Relaxed structures from a DFT study of Ni on Se's site in free-standing monolayer 1T-PtSe2

They can include metastable forms and reference structures, such as a clean host or a free molecule. Learned potentials proposed many of the starting structures, and made any amorphous part.

A slab (NiPt25Se49, charge -1, net moment 3 μB), relaxed in HSE06:
75
Lattice="18.4601 0 0 -9.23 15.9869 0 0 0 19" pbc="T T F"
Se 3.836 4.35 8.138
Se 14.624 4.35 8.139
Se 9.23 13.671 8.127
Se 1.83 1.081 8.246
Se 5.54 1.074 8.238
Se 12.919 1.074 8.238
Se 16.63 1.081 8.246
Se 0 4.243 8.248
Se -1.853 7.459 8.24
Se 1.852 7.459 8.241
Se 0 10.656 8.236
Se -5.543 13.85 8.238
Se 5.543 13.85 8.238
Se -1.848 13.858 8.235
Se 1.848 13.858 8.235
Se 9.23 1.078 8.253
Se 7.406 4.269 8.259
Se 11.053 4.269 8.259
Se 5.553 7.475 8.259
Se 9.23 7.46 8.265
Se 12.907 7.475 8.259
Se 7.376 10.635 8.26
Se 11.083 10.635 8.26
Se -3.702 10.652 8.254
Se 3.701 10.652 8.254
Pt 3.684 0.004 9.529
Pt 7.381 0.001 9.543
Pt 11.079 0.001 9.543
Pt 14.776 0.004 9.529
Pt 1.867 3.209 9.509
Pt 5.541 3.205 9.538
Pt 12.918 3.205 9.538
Pt 16.593 3.209 9.509
Pt 0 6.386 9.533
Pt 3.7 6.398 9.54
Pt 14.76 6.398 9.54
Pt -1.845 9.59 9.544
Pt 1.845 9.59 9.544
Pt -3.694 12.792 9.542
Pt 0 12.79 9.537
Pt 3.694 12.792 9.542
Pt 7.386 12.781 9.538
Pt 11.074 12.781 9.538
Pt 9.23 15.971 9.501
Pt 9.23 3.196 9.573
Pt 7.386 6.396 9.565
Pt 11.074 6.396 9.565
Pt -5.536 9.592 9.573
Pt 5.536 9.592 9.573
Pt 9.23 9.59 9.564
Ni 0 2.11 10.725
Se 3.676 2.14 10.819
Se 14.784 2.14 10.819
Se -1.846 5.311 10.822
Se 1.846 5.311 10.822
Se 0 8.523 10.841
Se -1.843 11.726 10.842
Se 1.842 11.726 10.842
Se 9.23 11.731 10.846
Se -7.404 14.931 10.811
Se -3.696 14.923 10.839
Se 0 14.918 10.842
Se 3.695 14.923 10.839
Se 7.403 14.931 10.811
Se 7.371 2.119 10.865
Se 11.089 2.119 10.865
Se 5.532 5.326 10.85
Se 9.23 5.327 10.873
Se 12.927 5.326 10.85
Se -3.672 8.523 10.868
Se 3.672 8.523 10.869
Se 7.382 8.527 10.873
Se 11.078 8.527 10.873
Se -5.529 11.74 10.867
Se 5.529 11.74 10.867

A slab (NiPt25Se49, charge -2, net moment 2 μB), relaxed in r2SCAN+rVV10:
75
Lattice="18.4222 0 0 -9.2111 15.9541 0 0 0 19" pbc="T T F"
Se 3.896 4.377 8.08
Se 14.518 4.376 8.082
Se 9.206 13.573 8.08
Se 1.814 1.074 8.229
Se 5.527 1.073 8.229
Se 12.885 1.073 8.228
Se 16.598 1.074 8.229
Se -0.005 4.227 8.23
Se -1.859 7.443 8.228
Se 1.849 7.443 8.228
Se -0.006 10.632 8.222
Se -5.539 13.815 8.23
Se -1.85 13.827 8.223
Se 1.839 13.827 8.223
Se 5.528 13.815 8.23
Se 9.206 1.081 8.252
Se 7.39 4.26 8.26
Se 11.023 4.26 8.26
Se 9.206 7.444 8.271
Se 5.541 7.462 8.26
Se 12.872 7.462 8.26
Se -3.706 10.625 8.252
Se 3.695 10.625 8.253
Se 7.357 10.609 8.261
Se 11.055 10.609 8.261
Pt 3.669 0.004 9.534
Pt 14.743 0.004 9.534
Pt 1.842 3.191 9.512
Pt 16.571 3.191 9.512
Pt -0.005 6.368 9.534
Pt -0.006 12.762 9.547
Pt 9.206 15.946 9.511
Pt 7.36 0 9.556
Pt 11.052 0 9.556
Pt 5.528 3.196 9.552
Pt 9.206 3.188 9.6
Pt 12.885 3.195 9.553
Pt 3.688 6.383 9.552
Pt 7.365 6.381 9.589
Pt 11.047 6.381 9.589
Pt 14.725 6.382 9.553
Pt -1.847 9.566 9.556
Pt 1.836 9.567 9.556
Pt 5.52 9.572 9.6
Pt 9.206 9.57 9.59
Pt 12.891 9.571 9.6
Pt -3.693 12.764 9.556
Pt 3.682 12.764 9.557
Pt 7.366 12.753 9.554
Pt 11.046 12.754 9.554
Ni -0.004 2.123 10.679
Se 3.651 2.142 10.832
Se 14.762 2.141 10.831
Se -1.845 5.283 10.831
Se 1.836 5.284 10.832
Se -7.403 14.908 10.832
Se 7.392 14.907 10.832
Se 7.341 2.1 10.917
Se 11.071 2.1 10.917
Se 5.51 5.31 10.885
Se 9.206 5.311 10.919
Se 12.902 5.31 10.885
Se -3.657 8.499 10.917
Se -0.005 8.501 10.872
Se 3.646 8.5 10.917
Se 7.359 8.51 10.92
Se 11.053 8.509 10.92
Se -5.521 11.731 10.918
Se -1.843 11.7 10.876
Se 1.832 11.701 10.876
Se 5.51 11.73 10.918
Se 9.206 11.711 10.886
Se -3.694 14.891 10.873
Se -0.005 14.883 10.876
Se 3.683 14.891 10.873

A slab (NiPt25Se49, charge -2, net moment 2 μB), relaxed in r2SCAN+rVV10:
75
Lattice="18.4222 0 0 -9.2111 15.9541 0 0 0 19" pbc="T T F"
Se 3.894 4.381 8.083
Se 14.519 4.381 8.083
Se 9.206 13.58 8.082
Se 1.813 1.079 8.234
Se 5.526 1.077 8.23
Se 12.886 1.077 8.23
Se 16.598 1.079 8.234
Se -0.005 4.231 8.235
Se -1.859 7.447 8.23
Se 1.849 7.447 8.23
Se -0.005 10.637 8.224
Se -5.539 13.821 8.231
Se -1.85 13.831 8.224
Se 1.839 13.831 8.224
Se 5.528 13.82 8.231
Se 9.206 1.085 8.252
Se 7.388 4.264 8.258
Se 11.024 4.264 8.258
Se 9.206 7.449 8.267
Se 5.539 7.467 8.258
Se 12.873 7.466 8.258
Se -3.705 10.63 8.252
Se 3.695 10.63 8.253
Se 7.356 10.615 8.259
Se 11.055 10.615 8.259
Pt 3.669 0.009 9.537
Pt 14.742 0.009 9.537
Pt 1.842 3.196 9.518
Pt 16.57 3.196 9.517
Pt -0.005 6.373 9.538
Pt -0.005 12.767 9.549
Pt 9.206 15.951 9.516
Pt 7.36 0.005 9.557
Pt 11.052 0.004 9.557
Pt 5.528 3.2 9.553
Pt 9.206 3.193 9.597
Pt 12.884 3.2 9.554
Pt 3.688 6.387 9.553
Pt 7.365 6.386 9.585
Pt 11.047 6.386 9.585
Pt 14.724 6.387 9.554
Pt -1.847 9.571 9.557
Pt 1.836 9.572 9.557
Pt 5.52 9.576 9.598
Pt 9.206 9.575 9.586
Pt 12.891 9.576 9.597
Pt -3.693 12.769 9.557
Pt 3.682 12.769 9.558
Pt 7.366 12.758 9.555
Pt 11.046 12.759 9.554
Ni -0.005 2.128 10.683
Se 3.652 2.147 10.835
Se 14.76 2.146 10.835
Se -1.847 5.289 10.835
Se 1.837 5.29 10.836
Se -7.403 14.911 10.835
Se 7.392 14.911 10.835
Se 7.342 2.106 10.917
Se 11.07 2.106 10.917
Se 5.512 5.316 10.884
Se 9.206 5.317 10.916
Se 12.9 5.315 10.885
Se -3.658 8.505 10.916
Se -0.005 8.507 10.875
Se 3.647 8.505 10.917
Se 7.36 8.514 10.916
Se 11.052 8.514 10.916
Se -5.522 11.734 10.917
Se -1.843 11.705 10.877
Se 1.832 11.705 10.877
Se 5.51 11.734 10.918
Se 9.206 11.715 10.885
Se -3.694 14.896 10.874
Se -0.006 14.889 10.877
Se 3.683 14.896 10.875

A slab (NiPt25Se49, charge -2, net moment 2 μB), relaxed in HSE06:
75
Lattice="18.4601 0 0 -9.23 15.9869 0 0 0 19" pbc="T T F"
Se 3.936 4.404 8.096
Se 14.524 4.404 8.096
Se 9.23 13.572 8.095
Se 0 10.655 8.25
Se -1.849 13.857 8.249
Se 1.849 13.857 8.249
Se 1.82 1.082 8.282
Se 5.544 1.078 8.26
Se 9.23 1.085 8.28
Se 12.916 1.077 8.26
Se 16.64 1.082 8.282
Se 0 4.233 8.284
Se 7.416 4.271 8.289
Se 11.045 4.271 8.29
Se -1.859 7.46 8.261
Se 1.859 7.46 8.261
Se 5.56 7.484 8.289
Se 9.23 7.46 8.295
Se 12.9 7.484 8.289
Se -3.708 10.648 8.28
Se 3.708 10.649 8.28
Se 7.375 10.626 8.289
Se 11.086 10.626 8.289
Se -5.545 13.844 8.26
Se 5.545 13.844 8.26
Pt 3.684 0.005 9.548
Pt 14.777 0.005 9.548
Pt 1.868 3.21 9.529
Pt 16.593 3.21 9.53
Pt 0 6.385 9.549
Pt 9.23 15.961 9.525
Pt 7.381 0 9.563
Pt 11.079 0 9.564
Pt 5.554 3.206 9.559
Pt 9.23 3.196 9.608
Pt 12.906 3.206 9.56
Pt 3.708 6.404 9.559
Pt 7.388 6.397 9.594
Pt 11.073 6.397 9.594
Pt 14.753 6.404 9.56
Pt -5.537 9.593 9.608
Pt -1.845 9.59 9.564
Pt 1.845 9.59 9.564
Pt 5.537 9.593 9.608
Pt 9.23 9.588 9.594
Pt -3.694 12.792 9.563
Pt 0 12.79 9.552
Pt 3.694 12.792 9.563
Pt 7.384 12.771 9.559
Pt 11.077 12.771 9.559
Ni 0.002 2.127 10.674
Se 3.681 2.149 10.822
Se 14.779 2.148 10.823
Se -1.855 5.311 10.823
Se 1.856 5.311 10.823
Se -7.405 14.923 10.821
Se 7.405 14.922 10.821
Se 7.37 2.104 10.905
Se 11.09 2.104 10.905
Se 5.531 5.325 10.868
Se 9.23 5.325 10.905
Se 12.929 5.325 10.869
Se -3.661 8.528 10.905
Se 0 8.527 10.86
Se 3.661 8.528 10.905
Se 7.381 8.528 10.905
Se 11.08 8.528 10.905
Se -1.839 11.728 10.861
Se 1.839 11.728 10.861
Se 9.23 11.732 10.868
Se -5.521 11.75 10.905
Se 5.521 11.75 10.905
Se -3.692 14.921 10.859
Se 0 14.913 10.861
Se 3.692 14.921 10.859

A slab (NiPt25Se49, charge +2), relaxed in HSE06:
75
Lattice="18.4601 0 0 -9.23 15.9869 0 0 0 19" pbc="T T F"
Se 1.859 1.058 8.162
Se 5.557 1.069 8.2
Se 9.23 1.068 8.243
Se 12.903 1.069 8.202
Se 16.599 1.058 8.164
Se -0.001 4.28 8.163
Se 3.753 4.298 8.193
Se 7.393 4.263 8.23
Se 11.067 4.263 8.23
Se 14.707 4.299 8.194
Se -1.858 7.475 8.202
Se 1.857 7.475 8.201
Se 5.543 7.468 8.23
Se 9.23 7.46 8.224
Se 12.917 7.468 8.23
Se 11.081 10.65 8.229
Se -3.694 10.656 8.243
Se 0 10.657 8.244
Se 3.694 10.657 8.243
Se 7.38 10.65 8.23
Se -5.531 13.838 8.2
Se 5.531 13.838 8.201
Se 9.23 13.785 8.192
Se -1.847 13.856 8.243
Se 1.847 13.856 8.244
Pt 0 0.003 9.378
Pt -1.843 3.196 9.38
Pt 1.842 3.196 9.378
Pt 7.383 0.004 9.533
Pt 11.077 0.004 9.534
Pt 5.547 3.208 9.513
Pt 9.23 3.198 9.542
Pt 12.913 3.208 9.515
Pt 0 6.403 9.479
Pt 3.705 6.397 9.514
Pt 7.388 6.397 9.531
Pt 11.072 6.397 9.531
Pt 14.755 6.397 9.515
Pt -5.538 9.592 9.542
Pt -1.849 9.589 9.534
Pt 1.849 9.589 9.534
Pt 5.538 9.592 9.542
Pt 9.23 9.588 9.531
Pt -3.696 12.789 9.533
Pt 0 12.79 9.539
Pt 3.696 12.789 9.534
Pt 7.389 12.777 9.514
Pt 11.072 12.777 9.513
Pt -5.532 15.983 9.476
Pt 5.531 15.983 9.479
Ni 0 2.131 10.562
Se 3.63 2.137 10.746
Se 14.83 2.138 10.748
Se -1.82 5.273 10.748
Se 1.82 5.272 10.747
Se -7.42 14.971 10.745
Se 7.42 14.972 10.747
Se 7.369 2.138 10.834
Se 11.09 2.138 10.834
Se 5.542 5.331 10.837
Se 9.23 5.335 10.837
Se 12.918 5.331 10.838
Se -3.69 8.511 10.834
Se 0 8.503 10.823
Se 3.69 8.511 10.834
Se 7.39 8.523 10.837
Se 11.071 8.523 10.837
Se -5.55 11.733 10.833
Se -1.852 11.721 10.837
Se 1.852 11.721 10.837
Se 5.551 11.733 10.834
Se 9.23 11.719 10.837
Se -3.713 14.933 10.822
Se 0 14.928 10.837
Se 3.712 14.933 10.823

A slab (NiPt25Se49, charge +1, net moment 1 μB), relaxed in HSE06:
75
Lattice="18.4601 0 0 -9.23 15.9869 0 0 0 19" pbc="T T F"
Se 1.844 1.067 8.167
Se 5.536 1.064 8.21
Se 9.23 1.065 8.228
Se 12.924 1.064 8.211
Se 16.616 1.067 8.167
Se 0 4.261 8.167
Se 3.686 4.26 8.203
Se 7.38 4.258 8.229
Se 11.08 4.258 8.229
Se 14.774 4.26 8.203
Se -1.843 7.46 8.211
Se 1.843 7.46 8.211
Se 5.532 7.46 8.229
Se 9.23 7.461 8.231
Se 12.928 7.46 8.23
Se -3.691 10.659 8.228
Se 0 10.659 8.23
Se 3.691 10.659 8.228
Se 7.382 10.664 8.229
Se 11.078 10.664 8.229
Se -5.538 13.858 8.21
Se -1.846 13.855 8.23
Se 1.845 13.855 8.23
Se 5.538 13.859 8.21
Se 9.23 13.862 8.203
Pt 0 0.03 9.47
Pt 3.682 0.006 9.5
Pt 7.38 0.003 9.525
Pt 11.08 0.003 9.525
Pt 14.777 0.006 9.5
Pt -1.82 3.183 9.472
Pt 1.82 3.183 9.471
Pt 5.516 3.198 9.516
Pt 9.23 3.195 9.534
Pt 12.944 3.198 9.516
Pt -3.681 6.376 9.516
Pt 0 6.384 9.5
Pt 3.681 6.376 9.516
Pt 7.38 6.393 9.531
Pt 11.08 6.393 9.531
Pt -5.536 9.594 9.534
Pt -1.846 9.588 9.526
Pt 1.846 9.588 9.525
Pt 5.536 9.594 9.534
Pt 9.23 9.597 9.53
Pt -7.395 12.809 9.516
Pt -3.696 12.792 9.525
Pt 0 12.79 9.532
Pt 3.696 12.792 9.525
Pt 7.395 12.808 9.516
Ni 0 2.13 10.819
Se 3.638 2.126 10.815
Se 7.365 2.14 10.821
Se 11.095 2.14 10.821
Se 14.821 2.126 10.815
Se -1.814 5.286 10.815
Se 1.814 5.286 10.815
Se 5.528 5.324 10.829
Se 9.23 5.332 10.833
Se 12.932 5.323 10.829
Se -3.69 8.506 10.821
Se 0 8.507 10.82
Se 3.69 8.506 10.821
Se 7.387 8.525 10.833
Se 11.073 8.525 10.833
Se -5.555 11.736 10.821
Se -1.852 11.721 10.83
Se 1.852 11.721 10.829
Se 5.555 11.736 10.821
Se 9.23 11.736 10.829
Se -3.709 14.931 10.82
Se 0 14.928 10.83
Se 3.709 14.931 10.82
Se -7.406 14.971 10.815
Se 7.406 14.971 10.815

A slab (NiPt25Se49), relaxed in HSE06:
75
Lattice="18.4601 0 0 -9.23 15.9869 0 0 0 19" pbc="T T F"
Se 1.841 1.069 8.145
Se 16.619 1.069 8.145
Se 0 4.259 8.146
Se 5.542 1.073 8.204
Se 9.23 1.074 8.23
Se 12.918 1.073 8.204
Se 3.726 4.283 8.177
Se 7.388 4.264 8.247
Se 11.072 4.264 8.247
Se 14.734 4.283 8.177
Se -1.853 7.461 8.203
Se 1.853 7.461 8.203
Se 5.541 7.463 8.246
Se 12.919 7.463 8.246
Se -3.699 10.654 8.229
Se 0 10.657 8.216
Se 3.699 10.654 8.229
Se 7.382 10.654 8.246
Se 11.078 10.654 8.246
Se -5.542 13.849 8.203
Se 5.542 13.849 8.203
Se 9.23 13.815 8.176
Se -1.847 13.856 8.216
Se 1.847 13.856 8.216
Se 9.23 7.46 8.258
Pt 0 0.04 9.427
Pt -1.811 3.178 9.428
Pt 1.811 3.178 9.428
Pt 3.68 0.007 9.478
Pt 7.379 0.002 9.518
Pt 11.081 0.002 9.518
Pt 14.78 0.007 9.478
Pt 5.519 3.197 9.52
Pt 9.23 3.195 9.549
Pt 12.942 3.197 9.52
Pt -3.681 6.378 9.519
Pt 0 6.381 9.478
Pt 3.681 6.378 9.519
Pt -5.536 9.593 9.548
Pt -1.846 9.587 9.518
Pt 1.846 9.587 9.518
Pt 5.535 9.593 9.548
Pt -7.393 12.807 9.519
Pt -3.696 12.793 9.518
Pt 0 12.79 9.518
Pt 3.696 12.793 9.518
Pt 7.393 12.807 9.519
Pt 7.38 6.393 9.553
Pt 11.08 6.392 9.553
Pt 9.23 9.596 9.552
Ni 0 2.131 10.641
Se 3.627 2.127 10.785
Se 7.365 2.127 10.831
Se 11.095 2.127 10.831
Se 14.833 2.127 10.785
Se -1.809 5.275 10.785
Se 1.809 5.275 10.785
Se 5.519 5.318 10.835
Se 12.941 5.318 10.835
Se -3.679 8.512 10.831
Se 0 8.504 10.806
Se 3.678 8.512 10.831
Se -5.543 11.742 10.83
Se -1.847 11.723 10.819
Se 1.847 11.723 10.819
Se 5.543 11.742 10.83
Se 9.23 11.745 10.834
Se -3.712 14.932 10.806
Se 0 14.922 10.82
Se 3.712 14.932 10.806
Se -7.413 14.98 10.784
Se 7.413 14.98 10.784
Se 9.23 5.326 10.855
Se 7.381 8.528 10.854
Se 11.079 8.528 10.854

A slab (NiPt25Se49, charge -1, net moment 1 μB), relaxed in HSE06:
75
Lattice="18.4601 0 0 -9.23 15.9869 0 0 0 19" pbc="T T F"
Se 9.229 13.579 8.082
Se 3.796 4.331 8.199
Se 14.671 4.327 8.206
Se 1.813 1.091 8.269
Se 5.533 1.081 8.273
Se 9.23 1.081 8.291
Se 12.926 1.081 8.274
Se 16.644 1.09 8.268
Se -0.001 4.277 8.253
Se 7.4 4.259 8.307
Se 11.062 4.259 8.308
Se 9.231 7.442 8.299
Se -1.857 7.472 8.264
Se 1.857 7.473 8.263
Se 5.553 7.464 8.289
Se 12.908 7.463 8.291
Se 7.374 10.62 8.275
Se 11.087 10.62 8.276
Se -3.704 10.656 8.277
Se -0.001 10.668 8.26
Se 3.704 10.656 8.276
Se -5.545 13.854 8.254
Se -1.85 13.868 8.262
Se 1.848 13.868 8.262
Se 5.544 13.853 8.254
Pt -1.831 3.228 9.523
Pt 1.831 3.231 9.523
Pt 7.386 12.767 9.543
Pt 11.073 12.767 9.543
Pt 9.228 15.965 9.518
Pt 3.669 0.006 9.55
Pt 7.375 0.007 9.576
Pt 11.084 0.006 9.576
Pt 14.789 0.005 9.551
Pt 5.524 3.204 9.583
Pt 9.23 3.193 9.619
Pt 12.937 3.203 9.585
Pt -3.692 6.401 9.576
Pt 0 6.408 9.552
Pt 3.693 6.402 9.573
Pt 7.384 6.39 9.604
Pt 11.077 6.39 9.606
Pt -5.535 9.588 9.596
Pt -1.846 9.601 9.569
Pt 1.846 9.601 9.568
Pt 5.535 9.588 9.595
Pt 9.23 9.582 9.582
Pt -3.698 12.798 9.563
Pt -0.001 12.8 9.563
Pt 3.697 12.797 9.563
Ni 0.004 2.093 10.706
Se 1.831 5.326 10.85
Se 9.229 11.725 10.85
Se -7.415 14.912 10.814
Se 7.413 14.91 10.814
Se 3.638 2.138 10.851
Se 7.365 2.122 10.903
Se 11.096 2.121 10.904
Se 14.822 2.135 10.853
Se -1.828 5.324 10.852
Se 5.521 5.33 10.891
Se 9.23 5.328 10.918
Se 12.939 5.33 10.894
Se -3.667 8.527 10.896
Se 0 8.539 10.867
Se 3.667 8.528 10.896
Se 7.381 8.528 10.898
Se 11.079 8.528 10.899
Se -5.529 11.738 10.887
Se -1.845 11.736 10.866
Se 1.844 11.735 10.866
Se 5.528 11.738 10.887
Se -3.708 14.926 10.862
Se -0.001 14.924 10.872
Se 3.707 14.925 10.862

A slab (NiPt25Se49, charge -2, net moment 2 μB), relaxed in HSE06:
75
Lattice="18.4601 0 0 -9.23 15.9869 0 0 0 19" pbc="T T F"
Se 3.936 4.404 8.096
Se 14.524 4.404 8.096
Se 9.23 13.573 8.096
Se 0 10.654 8.248
Se -1.849 13.857 8.248
Se 1.849 13.857 8.248
Se 1.819 1.081 8.283
Se 5.544 1.077 8.26
Se 9.23 1.085 8.279
Se 12.916 1.077 8.26
Se 16.641 1.081 8.283
Se 0 4.232 8.283
Se 7.416 4.271 8.288
Se 11.044 4.271 8.288
Se -1.859 7.46 8.26
Se 1.859 7.46 8.26
Se 5.56 7.484 8.288
Se 9.23 7.461 8.294
Se 12.9 7.484 8.288
Se -3.708 10.648 8.279
Se 3.708 10.648 8.279
Se 7.375 10.627 8.289
Se 11.085 10.627 8.289
Se -5.545 13.845 8.26
Se 5.545 13.845 8.26
Pt 3.683 0.005 9.548
Pt 14.777 0.005 9.548
Pt 1.869 3.211 9.528
Pt 16.591 3.211 9.528
Pt 0 6.385 9.549
Pt 9.23 15.961 9.528
Pt 7.381 0 9.562
Pt 11.079 0 9.562
Pt 5.554 3.206 9.558
Pt 9.23 3.196 9.607
Pt 12.906 3.206 9.558
Pt 3.708 6.404 9.558
Pt 7.387 6.397 9.593
Pt 11.073 6.397 9.593
Pt 14.752 6.404 9.558
Pt -5.537 9.593 9.607
Pt -1.845 9.589 9.562
Pt 1.845 9.589 9.562
Pt 5.537 9.593 9.607
Pt 9.23 9.588 9.593
Pt -3.694 12.792 9.562
Pt 0 12.79 9.55
Pt 3.694 12.792 9.562
Pt 7.384 12.771 9.559
Pt 11.076 12.771 9.559
Ni 0 2.133 10.672
Se 3.682 2.149 10.822
Se 14.778 2.149 10.822
Se -1.856 5.311 10.822
Se 1.856 5.311 10.822
Se -7.404 14.922 10.822
Se 7.404 14.922 10.822
Se 7.37 2.103 10.904
Se 11.09 2.103 10.904
Se 5.531 5.325 10.867
Se 9.23 5.325 10.904
Se 12.929 5.325 10.867
Se -3.661 8.528 10.904
Se 0 8.527 10.858
Se 3.66 8.528 10.904
Se 7.381 8.528 10.904
Se 11.079 8.528 10.904
Se -5.521 11.75 10.904
Se -1.839 11.728 10.859
Se 1.839 11.728 10.859
Se 5.52 11.75 10.904
Se 9.23 11.732 10.868
Se -3.692 14.921 10.858
Se 0 14.913 10.859
Se 3.692 14.921 10.858

A slab (NiPt25Se49, charge +1, net moment 1 μB), relaxed in rev-vdW-DF2:
75
Lattice="18.5935 0 0 -9.2967 16.1024 0 0 0 19" pbc="T T F"
Se 1.864 1.069 8.138
Se 16.729 1.071 8.141
Se -0.002 4.3 8.14
Se 5.58 1.073 8.186
Se 9.297 1.074 8.21
Se 13.014 1.072 8.187
Se 3.747 4.309 8.159
Se 7.439 4.289 8.21
Se 11.155 4.289 8.209
Se 14.848 4.309 8.16
Se -1.86 7.517 8.185
Se 1.86 7.517 8.185
Se 5.575 7.518 8.208
Se 9.297 7.514 8.213
Se 13.018 7.519 8.208
Se -3.719 10.735 8.209
Se 0 10.736 8.207
Se 3.719 10.735 8.21
Se 7.433 10.735 8.208
Se 11.161 10.735 8.208
Se 9.296 13.924 8.157
Se -5.576 13.954 8.186
Se -1.859 13.955 8.207
Se 1.859 13.955 8.208
Se 5.576 13.955 8.186
Pt 1.834 3.206 9.447
Pt 0 0.027 9.45
Pt 3.712 0.004 9.496
Pt 7.433 0.002 9.528
Pt 11.16 0.002 9.528
Pt 14.881 0.004 9.497
Pt -1.835 3.206 9.453
Pt 5.559 3.222 9.516
Pt 9.297 3.217 9.541
Pt 13.034 3.222 9.516
Pt -0.001 6.435 9.496
Pt 3.711 6.424 9.514
Pt 7.434 6.439 9.534
Pt 11.16 6.439 9.533
Pt 14.882 6.424 9.514
Pt -5.575 9.664 9.54
Pt -1.859 9.657 9.528
Pt 1.859 9.657 9.528
Pt 5.575 9.663 9.54
Pt 9.297 9.666 9.533
Pt -3.722 12.884 9.528
Pt 0 12.882 9.534
Pt 3.722 12.884 9.528
Pt 7.448 12.897 9.514
Pt 11.145 12.897 9.514
Ni 0 2.146 10.619
Se 3.66 2.146 10.821
Se 14.931 2.145 10.824
Se -1.83 5.32 10.822
Se 1.83 5.318 10.82
Se -3.714 8.569 10.85
Se 0 8.569 10.845
Se -3.736 15.039 10.845
Se 3.735 15.038 10.846
Se -7.464 15.078 10.821
Se 7.465 15.078 10.823
Se 7.418 2.152 10.851
Se 11.176 2.152 10.852
Se 5.567 5.361 10.854
Se 9.297 5.37 10.862
Se 13.027 5.361 10.854
Se 3.713 8.569 10.85
Se 7.44 8.587 10.861
Se 11.154 8.587 10.861
Se -5.593 11.823 10.85
Se -1.865 11.805 10.857
Se 1.864 11.805 10.857
Se 5.593 11.823 10.851
Se 9.296 11.821 10.854
Se 0 15.035 10.857

A slab (NiPt25Se49), relaxed in rev-vdW-DF2:
75
Lattice="18.5935 0 0 -9.2967 16.1024 0 0 0 19" pbc="T T F"
Se 1.857 1.074 8.117
Se 16.736 1.075 8.118
Se 0 4.292 8.119
Se 5.582 1.08 8.182
Se 9.297 1.082 8.21
Se 13.012 1.079 8.181
Se 3.754 4.314 8.156
Se 7.443 4.295 8.227
Se 11.15 4.295 8.226
Se 14.84 4.314 8.156
Se -1.866 7.515 8.181
Se 1.867 7.515 8.182
Se 5.583 7.519 8.226
Se 9.297 7.514 8.24
Se 13.011 7.519 8.226
Se -3.726 10.731 8.21
Se 0 10.734 8.196
Se 3.726 10.731 8.21
Se 7.435 10.728 8.225
Se 11.158 10.729 8.226
Se -5.581 13.949 8.182
Se 5.581 13.949 8.181
Se 9.297 13.914 8.155
Se -1.861 13.956 8.197
Se 1.86 13.956 8.197
Pt 0 0.045 9.427
Pt -1.82 3.198 9.429
Pt 1.82 3.198 9.429
Pt 3.707 0.007 9.479
Pt 7.432 0.003 9.521
Pt 11.161 0.003 9.521
Pt 14.886 0.006 9.479
Pt 5.556 3.219 9.522
Pt 13.037 3.219 9.52
Pt -3.707 6.423 9.52
Pt 0 6.429 9.479
Pt 3.707 6.423 9.52
Pt -1.859 9.656 9.521
Pt 1.859 9.656 9.521
Pt -7.448 12.901 9.52
Pt -3.724 12.885 9.521
Pt 0 12.882 9.522
Pt 3.724 12.885 9.521
Pt 7.447 12.901 9.52
Pt 9.297 3.217 9.553
Pt 7.433 6.438 9.557
Pt 11.16 6.438 9.557
Pt -5.576 9.663 9.553
Pt 5.576 9.663 9.553
Pt 9.297 9.666 9.557
Ni 0 2.146 10.637
Se 3.649 2.143 10.808
Se 14.943 2.143 10.808
Se -1.822 5.311 10.807
Se 1.823 5.311 10.807
Se 0 8.565 10.833
Se -1.861 11.807 10.846
Se 1.861 11.808 10.846
Se -3.739 15.041 10.832
Se 0 15.031 10.846
Se 3.739 15.041 10.832
Se -7.469 15.09 10.806
Se 7.468 15.089 10.806
Se 7.417 2.142 10.857
Se 11.177 2.142 10.857
Se 5.558 5.356 10.861
Se 9.297 5.364 10.883
Se 13.036 5.356 10.86
Se -3.705 8.572 10.857
Se 3.705 8.572 10.857
Se 7.435 8.59 10.882
Se 11.159 8.59 10.882
Se -5.585 11.829 10.857
Se 5.585 11.829 10.857
Se 9.296 11.832 10.86

A slab (NiPt25Se49, charge -1, net moment 1 μB), relaxed in rev-vdW-DF2:
75
Lattice="18.5935 0 0 -9.2967 16.1024 0 0 0 19" pbc="T T F"
Se 9.297 13.767 8.092
Se 1.839 1.084 8.163
Se 5.578 1.086 8.207
Se 9.297 1.086 8.232
Se 13.016 1.086 8.207
Se 16.756 1.085 8.163
Se 0 4.311 8.155
Se 3.783 4.337 8.162
Se 14.808 4.339 8.16
Se -1.869 7.524 8.205
Se 1.869 7.524 8.206
Se 5.585 7.514 8.242
Se 13.008 7.514 8.241
Se -3.731 10.73 8.231
Se 0 10.74 8.211
Se 3.731 10.73 8.231
Se 7.437 10.713 8.237
Se 11.156 10.713 8.237
Se -5.584 13.95 8.2
Se 5.585 13.95 8.2
Se -1.862 13.962 8.21
Se 1.862 13.962 8.21
Se 7.45 4.29 8.253
Se 11.143 4.291 8.252
Se 9.297 7.505 8.259
Pt 0.001 0.02 9.467
Pt 3.699 0.008 9.502
Pt 7.43 0.005 9.541
Pt 11.164 0.005 9.54
Pt 14.895 0.008 9.502
Pt -1.82 3.231 9.456
Pt 1.82 3.23 9.457
Pt 5.556 3.222 9.546
Pt 13.037 3.222 9.545
Pt -3.709 6.434 9.544
Pt 0 6.446 9.507
Pt 3.709 6.434 9.545
Pt -1.86 9.664 9.541
Pt 1.86 9.664 9.541
Pt -3.725 12.889 9.536
Pt 0 12.888 9.536
Pt 3.725 12.889 9.536
Pt 7.444 12.882 9.53
Pt 11.15 12.882 9.53
Pt 9.297 3.214 9.583
Pt 7.433 6.436 9.578
Pt 11.16 6.436 9.578
Pt -5.575 9.658 9.572
Pt 5.575 9.658 9.572
Pt 9.297 9.657 9.571
Ni 0 2.151 10.653
Se 3.643 2.151 10.823
Se 14.95 2.152 10.822
Se -1.827 5.332 10.83
Se 1.826 5.332 10.83
Se 3.74 15.04 10.85
Se -7.474 15.059 10.806
Se 7.475 15.059 10.806
Se 7.414 2.137 10.888
Se 11.179 2.137 10.887
Se 5.555 5.359 10.882
Se 9.297 5.363 10.908
Se 13.038 5.36 10.882
Se -3.689 8.575 10.891
Se 0 8.585 10.859
Se 3.69 8.575 10.891
Se 7.431 8.588 10.899
Se 11.163 8.588 10.899
Se -5.576 11.833 10.881
Se -1.86 11.816 10.862
Se 1.86 11.816 10.862
Se 5.577 11.833 10.881
Se 9.297 11.823 10.865
Se -3.74 15.04 10.85
Se 0 15.033 10.863
